Relaxed point defects in TlGa3N4 (I-42m)

Each is one defect in a periodic cell, named by the atoms that it adds and removes. Nearby atoms may have rearranged, and its site needn't be the most stable one. Unless it was free, the lattice is the bulk crystal's, which may come from another functional.

Ga in place of one N atom (Ga31N39Tl10, charge -2), loosely relaxed in r2SCAN:
80
Lattice="4.6768 0 9.2669 -9.3536 4.6768 0 -4.6768 -9.3536 0" pbc="T T T"
Tl -4.686 -4.776 0.002
Tl -9.403 -4.644 0.011
Tl -9.308 0.044 0.008
N -3.448 -3.422 1.231
N -5.972 -1.294 1.248
N -10.611 -1.221 1.211
N -3.343 1.232 1.246
N -10.507 -6.087 1.27
N -6.139 -5.875 1.261
N -8.105 -3.342 1.251
N -1.343 -1.388 1.284
N -8.006 1.315 1.269
Ga -12.632 -3.286 1.368
Ga -2.376 -4.679 2.29
Ga -7.106 -4.613 2.342
Ga -4.707 -2.365 2.306
Ga -9.377 -2.315 2.313
Ga -2.326 -0.058 2.307
Ga -6.999 0.001 2.314
Ga -9.342 2.323 2.302
Ga -4.581 2.266 2.336
Ga -4.94 -6.904 2.418
Ga -11.523 -4.881 2.444
N -1.05 -3.658 3.339
N -8.297 -5.751 3.421
N -3.684 -5.638 3.42
N -5.775 -3.607 3.391
N -3.645 -1.095 3.357
N -8.297 -1.034 3.373
N -5.69 1.021 3.377
N -10.275 -3.64 3.47
N 1.06 -1.166 3.457
N -1.173 1.025 3.461
Tl -2.383 -7.036 4.533
Ga -0.022 -4.68 4.62
Tl -2.29 -2.344 4.582
Ga -4.647 -0.028 4.618
Ga -0.004 -0.016 4.613
Ga -9.299 -4.688 4.712
Ga -4.688 -4.609 4.669
Tl -7.041 -2.314 4.668
Tl -6.968 2.289 4.669
Tl -2.359 2.344 4.738
N -1.087 -5.734 5.845
N -3.65 -8.304 5.854
N -5.707 -5.703 5.902
N -8.274 -3.626 5.945
N -3.58 -3.583 5.869
N 1.02 -3.615 5.868
N -1.047 -1.062 5.893
N -5.709 -1.028 5.876
N -3.646 1.009 5.913
N -5.713 3.615 5.923
Ga -4.658 -7.008 6.933
Ga -0.047 -7.012 6.919
Ga -2.345 -4.683 6.929
Ga -0.017 -2.355 6.95
Ga -4.591 -2.289 6.895
Ga -2.312 0 6.944
Ga 2.308 0.003 6.922
Ga -7.005 0.057 6.887
Ga -6.991 -4.674 6.979
Ga -4.662 2.322 6.97
N -8.079 -1.203 7.841
N -1.37 -8.039 7.926
N -5.846 -3.359 7.873
N -3.419 -5.938 7.998
N -1.291 -3.415 8.01
N -3.352 -1.263 8.002
N 1.284 -1.309 7.988
N -5.971 1.289 7.998
N -1.259 1.281 7.993
N -3.338 3.334 7.959
Ga -6.929 -2.235 8.993
Ga -2.368 -7.016 9.236
Ga 2.31 -2.372 9.266
Ga -2.339 -2.347 9.254
Tl 0.01 -0.013 9.258
Tl 4.651 0.007 9.254
Ga -2.301 2.347 9.26

Ga in place of one N atom (Ga31N39Tl10, charge +3, atomic moments summing to 0.7 μB), loosely relaxed in r2SCAN:
80
Lattice="4.6768 0 9.2669 -9.3536 4.6768 0 -4.6768 -9.3536 0" pbc="T T T"
Tl -4.676 -4.652 0.002
Tl -13.831 -4.513 0.115
N -10.59 -6.068 1.2
N -6.058 -5.913 1.205
N -8.079 -3.391 1.215
N -3.397 -3.348 1.228
N -5.981 -1.296 1.243
N -1.239 -1.253 1.216
N -8.077 1.268 1.244
N -3.365 1.257 1.228
N -10.77 -1.406 1.254
Ga -2.668 -7.311 2.191
Ga -7.072 -4.64 2.311
Ga -2.359 -4.554 2.285
Ga -9.257 -2.335 2.284
Ga -4.699 -2.329 2.302
Ga -7.007 -0.007 2.295
Ga -2.352 -0.045 2.276
Ga -9.379 2.323 2.27
Ga -4.623 2.263 2.297
Ga -11.567 -5.075 2.441
Ga -5.068 -6.885 2.46
N -3.588 -5.79 3.321
N -5.721 -3.659 3.346
N -10.51 -3.588 3.293
N -1.047 -3.643 3.334
N -8.349 -5.717 3.353
N -8.303 -1.06 3.353
N -3.635 -1.069 3.352
N 1.021 -1.119 3.396
N -5.725 1.036 3.355
N -1.127 1.025 3.406
Ga -9.366 -4.69 4.643
Ga -4.691 -4.668 4.637
Tl -7 -2.349 4.62
Tl -2.326 -2.333 4.597
Ga -9.353 -0.001 4.594
Ga -4.681 -0.024 4.608
Ga -0.021 -0.018 4.631
Tl -6.992 2.267 4.68
Tl -2.44 2.335 4.699
Tl -2.358 -7.011 4.936
N -3.598 -3.642 5.846
N -5.728 -5.75 5.852
N -1.015 -5.686 5.904
N -8.319 -3.623 5.857
N 1.023 -3.639 5.871
N -5.732 -1.058 5.876
N -1.061 -1.069 5.875
N -3.676 1.018 5.908
N 1.004 0.993 5.923
N -5.741 3.625 5.88
Ga -7.039 -4.72 6.904
Ga -9.361 -2.361 6.94
Ga -4.635 -2.35 6.868
Ga -0.011 -2.342 6.938
Ga -7.017 0.026 6.896
Ga -2.344 -0.024 6.922
Ga -4.728 -7.035 6.956
Ga -2.343 -4.655 6.961
Ga 2.35 -0.038 6.989
Ga -4.692 2.351 6.964
N -5.914 -3.446 7.902
N -8.106 -1.243 7.94
N -1.27 -8.081 7.999
N -3.405 -5.982 7.963
N -1.288 -3.395 8.002
N -3.4 -1.321 7.985
N 1.281 -1.311 7.991
N -1.308 1.247 7.988
N -5.988 1.274 8.002
N -3.388 3.379 7.986
Ga -6.903 -2.255 8.922
Ga -2.362 -7.047 9.212
Tl -4.666 -4.703 9.239
Ga -2.328 -2.339 9.244
Ga 2.361 -2.296 9.249
Tl -4.626 0.038 9.184
Tl -0.005 -0.022 9.248
Ga -2.36 2.3 9.213

Ga in place of one N atom (Ga31N39Tl10, charge -1, atomic moments summing to 0.8 μB), loosely relaxed in r2SCAN:
80
Lattice="4.6768 0 9.2669 -9.3536 4.6768 0 -4.6768 -9.3536 0" pbc="T T T"
Tl -9.381 -4.671 0.018
Tl -4.701 -4.727 0.01
Tl -9.328 0.019 0.011
N -3.431 -3.401 1.235
N -8.114 -3.342 1.25
N -10.664 -1.266 1.241
N -5.972 -1.296 1.248
N -3.335 1.23 1.24
N -10.507 -6.111 1.262
N -6.139 -5.857 1.251
N -1.301 -1.345 1.25
N -8.03 1.287 1.256
Ga -3.267 -7.956 1.413
Ga -2.387 -4.667 2.304
Ga -7.113 -4.609 2.348
Ga -4.703 -2.354 2.314
Ga -9.38 -2.33 2.328
Ga -7.004 -0.011 2.315
Ga -2.311 -0.046 2.299
Ga -4.579 2.249 2.337
Ga -9.337 2.33 2.293
Ga -4.924 -6.838 2.419
Ga -11.47 -4.885 2.439
N -1.046 -3.646 3.327
N -8.299 -5.759 3.419
N -3.68 -5.622 3.44
N -5.776 -3.602 3.391
N -3.632 -1.086 3.355
N 1.072 -1.133 3.419
N -8.307 -1.04 3.37
N -5.7 1.012 3.376
N -1.13 1.041 3.427
N -10.273 -3.643 3.486
Tl -2.379 -7.032 4.546
Ga -0.025 -4.677 4.612
Tl -2.295 -2.342 4.586
Ga -4.655 -0.036 4.621
Ga 0.005 -0.008 4.607
Ga -9.293 -4.702 4.723
Ga -4.701 -4.601 4.683
Tl -7.047 -2.318 4.668
Tl -6.97 2.295 4.658
Tl -2.354 2.331 4.723
N -1.088 -5.728 5.843
N -3.644 -8.306 5.853
N -5.712 -5.711 5.905
N -3.586 -3.578 5.88
N 1.02 -3.614 5.864
N -1.044 -1.057 5.881
N -5.722 -1.034 5.887
N -3.647 1.002 5.907
N -5.717 3.602 5.925
N -8.275 -3.626 5.955
Ga -4.66 -7.016 6.933
Ga -0.061 -7.016 6.911
Ga -2.346 -4.68 6.93
Ga -4.599 -2.296 6.904
Ga -0.018 -2.347 6.943
Ga -2.315 -0.005 6.941
Ga 2.309 0 6.923
Ga -7.02 0.06 6.89
Ga -7.004 -4.696 6.975
Ga -4.666 2.307 6.968
N -1.367 -8.045 7.931
N -5.857 -3.384 7.898
N -8.104 -1.205 7.87
N -3.416 -5.942 7.994
N -1.295 -3.406 8.006
N -3.366 -1.264 8.014
N 1.283 -1.309 7.987
N -5.972 1.272 8.014
N -1.26 1.27 7.991
N -3.351 3.322 7.965
Ga -6.907 -2.208 8.952
Ga -2.365 -7.016 9.236
Tl -9.358 -4.657 9.212
Ga 2.322 -2.352 9.263
Ga -2.341 -2.345 9.259
Tl 0.01 -0.017 9.259
Ga -2.307 2.326 9.255

Tl in place of one N atom (Ga30N39Tl11, charge +2, atomic moments summing to 1.4 μB), loosely relaxed in r2SCAN:
80
Lattice="4.6768 0 9.2669 -9.3536 4.6768 0 -4.6768 -9.3536 0" pbc="T T T"
Tl -9.328 -4.689 0.001
Tl -4.718 -4.663 0.007
N -10.486 -6.126 1.239
N -6.15 -5.831 1.234
N -3.428 -3.387 1.246
N -8.123 -3.335 1.242
N -10.726 -1.328 1.232
N -3.328 1.226 1.231
N -5.972 -1.295 1.251
N -1.282 -1.328 1.251
N -8.034 1.28 1.263
Tl -3.29 -7.977 1.501
Ga -2.395 -4.649 2.298
Ga -9.37 -2.334 2.321
Ga -4.704 -2.338 2.32
Ga -7.002 -0.022 2.317
Ga -2.321 -0.039 2.298
Ga -4.554 2.218 2.337
Ga -9.336 2.315 2.295
Ga -7.135 -4.573 2.351
Ga -5.112 -6.675 2.565
Ga -11.311 -5.085 2.582
N -1.055 -3.653 3.318
N -8.305 -5.754 3.412
N -3.681 -5.648 3.424
N -5.769 -3.606 3.389
N -8.322 -1.05 3.358
N -3.62 -1.074 3.356
N 1.087 -1.107 3.396
N -5.705 1.013 3.376
N -1.1 1.06 3.402
N -10.309 -3.655 3.464
Tl -2.367 -7.017 4.619
Ga -0.029 -4.685 4.6
Tl -2.299 -2.341 4.586
Ga -4.662 -0.045 4.62
Ga 0.012 0.002 4.619
Ga -9.29 -4.704 4.735
Ga -4.708 -4.595 4.689
Tl -7.045 -2.312 4.655
Tl -6.973 2.255 4.694
Tl -2.388 2.334 4.756
N -3.64 -8.304 5.864
N -5.715 -5.715 5.903
N -1.072 -5.724 5.856
N -8.278 -3.62 5.95
N -3.585 -3.592 5.872
N 1.008 -3.629 5.866
N -1.041 -1.055 5.862
N -5.729 -1.043 5.896
N -3.646 0.994 5.907
N -5.72 3.6 5.928
Ga -4.671 -7.021 6.937
Ga -0.042 -7.011 6.912
Ga -2.342 -4.676 6.93
Ga -4.59 -2.308 6.884
Ga -0.025 -2.339 6.939
Ga -2.309 -0.018 6.937
Ga 2.29 -0.015 6.917
Ga -7.026 0.058 6.887
Ga -6.997 -4.687 6.961
Ga -4.676 2.283 6.957
N -1.357 -8.035 7.94
N -5.868 -3.401 7.927
N -8.117 -1.214 7.922
N -3.403 -5.958 7.977
N -1.305 -3.393 7.994
N -3.372 -1.278 8.004
N 1.283 -1.312 7.986
N -5.979 1.264 8.02
N -1.262 1.26 7.985
N -3.335 3.315 7.971
Ga -6.744 -2.055 8.853
Tl -4.795 4.564 9.062
Ga -2.378 -7.012 9.238
Ga 2.307 -2.359 9.262
Ga -2.339 -2.335 9.259
Tl -4.617 0.04 9.257
Tl 0.006 -0.027 9.258
Ga -2.294 2.293 9.256

Tl in place of one N atom (Ga30N39Tl11, charge +4), loosely relaxed in r2SCAN:
80
Lattice="4.6768 0 9.2669 -9.3536 4.6768 0 -4.6768 -9.3536 0" pbc="T T T"
Tl -4.696 -4.641 0.008
N -10.518 -6.09 1.208
N -6.118 -5.851 1.213
N -8.116 -3.343 1.226
N -10.713 -1.333 1.216
N -3.335 1.232 1.228
N -3.412 -3.378 1.258
N -5.973 -1.296 1.253
N -1.27 -1.309 1.268
N -8.043 1.283 1.262
Tl -3.122 -7.758 1.688
Ga -7.128 -4.567 2.327
Ga -2.368 -4.633 2.283
Ga -9.343 -2.321 2.293
Ga -4.699 -2.331 2.318
Ga -7.003 -0.021 2.313
Ga -2.346 -0.038 2.308
Ga -4.568 2.224 2.313
Ga -9.347 2.294 2.305
Ga -5.267 -6.669 2.643
Ga -11.345 -5.218 2.621
N -3.665 -5.78 3.319
N -1.055 -3.668 3.33
N -10.444 -3.649 3.342
N -8.329 -5.731 3.381
N -5.742 -3.641 3.367
N -8.318 -1.064 3.356
N -3.624 -1.069 3.366
N 1.057 -1.101 3.394
N -5.713 1.032 3.371
N -1.1 1.043 3.405
Tl -7.014 -2.321 4.63
Tl -2.295 -2.337 4.586
Ga -9.367 -0.017 4.601
Ga -4.674 -0.036 4.621
Ga 0.007 0 4.644
Tl -2.353 -7.013 4.735
Ga -9.33 -4.682 4.687
Ga -4.694 -4.635 4.659
Tl -6.985 2.24 4.725
Tl -2.444 2.34 4.768
N -3.57 -3.635 5.838
N -3.642 -8.312 5.895
N -5.722 -5.729 5.879
N -1.041 -5.726 5.879
N -8.299 -3.616 5.897
N 1.006 -3.637 5.878
N -5.727 -1.053 5.896
N -1.044 -1.058 5.869
N -3.665 1.007 5.924
N -5.727 3.627 5.913
Ga -4.692 -7.023 6.95
Ga -7.007 -4.675 6.923
Ga -2.328 -4.675 6.94
Ga -9.357 -2.337 6.923
Ga -4.584 -2.341 6.852
Ga -0.021 -2.335 6.948
Ga -2.316 -0.025 6.936
Ga 2.305 -0.014 6.945
Ga -7.019 0.053 6.891
Ga -4.687 2.318 6.959
N -5.876 -3.42 7.911
N -8.107 -1.224 7.946
N -1.285 -8.049 8
N -3.392 -5.975 7.967
N -1.297 -3.395 7.998
N -3.378 -1.304 7.985
N 1.291 -1.304 7.997
N -5.977 1.279 8.019
N -1.287 1.265 7.985
N -3.356 3.384 8.007
Ga -6.695 -2.038 8.814
Tl -4.792 4.557 9.135
Ga -2.378 -7.019 9.236
Tl -4.633 -4.689 9.243
Tl -4.584 0.056 9.216
Ga -2.311 2.296 9.247
Ga 2.309 -2.353 9.265
Ga -2.332 -2.333 9.252
Tl -0.008 -0.025 9.255

Tl in place of one N atom (Ga30N39Tl11, charge +3, atomic moments summing to 0.7 μB), loosely relaxed in r2SCAN:
80
Lattice="4.6768 0 9.2669 -9.3536 4.6768 0 -4.6768 -9.3536 0" pbc="T T T"
Tl -4.697 -4.639 0.003
N -10.51 -6.105 1.204
N -6.114 -5.851 1.219
N -3.413 -3.371 1.244
N -8.12 -3.343 1.224
N -10.729 -1.333 1.224
N -5.973 -1.294 1.245
N -1.263 -1.304 1.24
N -3.329 1.228 1.22
N -8.043 1.281 1.252
Tl -3.199 -7.864 1.761
Ga -7.131 -4.566 2.328
Ga -2.384 -4.631 2.289
Ga -9.359 -2.329 2.294
Ga -4.699 -2.33 2.31
Ga -7.009 -0.02 2.302
Ga -2.323 -0.041 2.286
Ga -4.555 2.212 2.31
Ga -9.349 2.311 2.281
Ga -11.29 -5.236 2.645
Ga -5.228 -6.618 2.667
N -1.054 -3.653 3.32
N -8.329 -1.059 3.346
N -8.315 -5.747 3.386
N -3.685 -5.672 3.39
N -10.384 -3.675 3.378
N -5.76 -3.617 3.372
N -3.619 -1.066 3.351
N 1.073 -1.1 3.386
N -5.714 1.025 3.364
N -1.088 1.059 3.394
Ga -0.025 -4.688 4.592
Tl -7.037 -2.312 4.635
Tl -2.302 -2.336 4.583
Ga -4.67 -0.044 4.611
Ga 0.012 0.002 4.637
Tl -2.362 -7.005 4.687
Ga -9.307 -4.698 4.706
Ga -4.704 -4.59 4.686
Tl -6.983 2.227 4.729
Tl -2.427 2.331 4.775
N -3.634 -8.311 5.88
N -5.716 -5.722 5.882
N -1.057 -5.722 5.863
N -8.293 -3.618 5.912
N -3.583 -3.598 5.867
N 1.005 -3.646 5.875
N -1.042 -1.057 5.861
N -5.734 -1.049 5.889
N -3.661 0.992 5.908
N -5.722 3.609 5.91
Ga -4.678 -7.024 6.94
Ga -0.031 -7.018 6.92
Ga -7.008 -4.689 6.936
Ga -2.336 -4.671 6.933
Ga -4.601 -2.314 6.88
Ga -0.021 -2.336 6.941
Ga -7.022 0.039 6.903
Ga -2.316 -0.024 6.935
Ga 2.313 -0.016 6.938
Ga -4.684 2.3 6.962
N -5.886 -3.413 7.92
N -8.12 -1.231 7.939
N -1.314 -8.055 7.968
N -3.392 -5.968 7.97
N -1.3 -3.392 7.993
N -3.379 -1.286 7.997
N 1.29 -1.31 7.983
N -5.981 1.269 8.014
N -1.271 1.259 7.977
N -3.346 3.334 7.962
Ga -6.779 -2.102 8.875
Ga -2.364 -7.026 9.227
Tl -4.641 -4.688 9.238
Ga -2.336 -2.331 9.249
Tl -4.622 0.036 9.241
Tl 0.002 -0.03 9.246
Ga -2.316 2.289 9.231
Tl -4.684 4.635 9.151
Ga 2.326 -2.338 9.257

Tl in place of one N atom (Ga30N39Tl11, charge +1, atomic moments summing to 0.7 μB), loosely relaxed in r2SCAN:
80
Lattice="4.6768 0 9.2669 -9.3536 4.6768 0 -4.6768 -9.3536 0" pbc="T T T"
Tl -4.71 -4.662 0.013
Tl -9.337 0.011 0.018
N -6.155 -5.826 1.228
N -3.418 -3.369 1.235
N -8.13 -3.332 1.232
N -10.759 -1.347 1.234
N -5.971 -1.297 1.243
N -1.245 -1.296 1.215
N -3.319 1.219 1.222
N -8.038 1.274 1.248
N -5.809 3.208 1.226
Tl -3.298 -7.959 1.641
Ga -2.402 -4.641 2.3
Ga -9.383 -2.338 2.317
Ga -4.703 -2.339 2.313
Ga -7.007 -0.021 2.304
Ga -2.299 -0.044 2.285
Ga -4.546 2.206 2.332
Ga -9.332 2.33 2.273
Ga -7.146 -4.573 2.351
Ga -5.096 -6.639 2.585
Ga -11.297 -5.088 2.579
N -1.046 -3.642 3.3
N -3.615 -1.076 3.344
N -8.331 -1.045 3.346
N -8.3 -5.772 3.414
N -5.784 -3.596 3.385
N 1.092 -1.115 3.399
N -5.708 1.006 3.37
N -1.101 1.068 3.405
N -3.686 -5.576 3.457
N -10.275 -3.666 3.476
Tl -2.381 -7.019 4.578
Ga -0.036 -4.68 4.592
Tl -2.298 -2.346 4.582
Ga -4.662 -0.054 4.613
Ga 0.015 0.002 4.615
Ga -9.275 -4.719 4.744
Ga -4.716 -4.555 4.709
Tl -7.065 -2.308 4.654
Tl -6.975 2.249 4.692
Tl -2.382 2.318 4.767
N -1.086 -5.727 5.836
N -3.633 -8.306 5.857
N -5.708 -5.714 5.898
N -3.586 -3.565 5.896
N 1.003 -3.636 5.865
N -1.041 -1.056 5.86
N -5.741 -1.044 5.893
N -3.656 0.975 5.904
N -5.719 3.589 5.926
N -8.275 -3.624 5.959
Ga -4.66 -7.024 6.93
Ga -0.064 -7.015 6.906
Ga -2.342 -4.676 6.927
Ga -4.604 -2.29 6.909
Ga -0.022 -2.34 6.938
Ga -7.031 0.049 6.899
Ga -2.314 -0.02 6.938
Ga 2.304 -0.012 6.919
Ga -6.998 -4.704 6.967
Ga -4.679 2.272 6.962
N -1.354 -8.053 7.935
N -5.869 -3.412 7.926
N -8.139 -1.215 7.913
N -3.337 3.287 7.939
N -3.399 -5.957 7.977
N -1.302 -3.394 7.993
N -3.377 -1.263 8.019
N 1.287 -1.313 7.976
N -5.983 1.257 8.023
N -1.254 1.256 7.976
Ga -6.845 -2.147 8.892
Tl -9.326 -4.683 9.101
Ga -2.361 -7.024 9.227
Ga -2.308 2.287 9.235
Tl -4.659 -4.697 9.265
Ga -2.341 -2.336 9.253
Ga 2.332 -2.331 9.257
Tl 0.012 -0.027 9.25
